Relaxed structures: Fm-3m Pt(111) on P4/mmm FeNi(101)

3 cells of Pt(111) on 2 of FeNi(101), with [11-2] along [010]; the film is strained by +3.7% and +3.6% in the plane and −4.2% along its normal. The learned potential PET-MAD placed the film on the substrate, for up to three pairs of terminations. DFT then relaxed up to 6 Å on each side of the interface, with the rest of the substrate held and the rest of the film rigid, and the same atoms of each slab alone.

The interface (Fe12Ni12Pt18), relaxed in r2SCAN+rVV10:
42
Lattice="-4.9959 0 0 -2.4979 -4.3291 0 0 0 38.4" pbc="T T F"
Fe -6.245 -3.598 7.55
Fe -3.747 -3.598 7.55
Ni -4.996 -1.434 7.55
Ni -2.498 -1.434 7.55
Ni -4.996 -4.322 9.59
Ni -2.498 -4.322 9.59
Fe -3.747 -2.157 9.59
Fe -1.249 -2.157 9.59
Ni -4.996 -2.88 11.63
Ni -2.498 -2.88 11.63
Fe -3.747 -0.716 11.63
Fe -1.249 -0.716 11.63
Fe -6.251 -3.625 13.666
Fe -3.751 -3.625 13.666
Ni -2.504 -1.455 13.662
Ni -5.001 -1.449 13.675
Fe -3.749 -2.152 15.689
Fe -1.274 -2.154 15.686
Ni -2.51 -0.014 15.702
Ni -0.013 -0.001 15.752
Ni -5.011 -2.818 17.581
Ni -2.517 -2.822 17.782
Fe -3.76 -0.638 17.826
Fe -1.256 -0.646 17.823
Pt -2.504 -1.425 19.94
Pt -2.5 -4.274 19.956
Pt -5.008 -2.854 19.991
Pt -4.188 -4.305 22.186
Pt -1.689 -2.848 22.196
Pt -4.186 -1.403 22.183
Pt -5.849 -4.307 24.364
Pt -3.351 -2.858 24.361
Pt -0.852 -1.411 24.365
Pt -2.516 -4.302 26.506
Pt -5.014 -2.859 26.506
Pt -2.516 -1.416 26.506
Pt -4.18 -4.3 28.657
Pt -1.682 -2.857 28.657
Pt -4.18 -1.414 28.657
Pt -5.842 -4.296 30.842
Pt -3.344 -2.853 30.842
Pt -0.846 -1.41 30.842

The strained slab of Fm-3m Pt(111) alone (Pt18), relaxed in r2SCAN+rVV10:
18
Lattice="-4.9959 0 0 -2.4979 -4.3291 0 0 0 24" pbc="T T F"
Pt -5.041 -2.968 6.618
Pt -2.543 -1.525 6.618
Pt -5.041 -0.082 6.618
Pt -1.718 -2.958 8.803
Pt -4.216 -1.516 8.803
Pt -1.718 -0.072 8.803
Pt -3.391 -2.949 10.94
Pt -0.893 -1.505 10.94
Pt -3.391 -0.062 10.94
Pt -5.057 -2.949 13.078
Pt -2.559 -1.506 13.078
Pt -0.061 -0.063 13.078
Pt -1.725 -2.947 15.228
Pt -4.223 -1.504 15.228
Pt -1.725 -0.061 15.228
Pt -3.387 -2.943 17.413
Pt -0.889 -1.5 17.413
Pt -3.387 -0.057 17.413
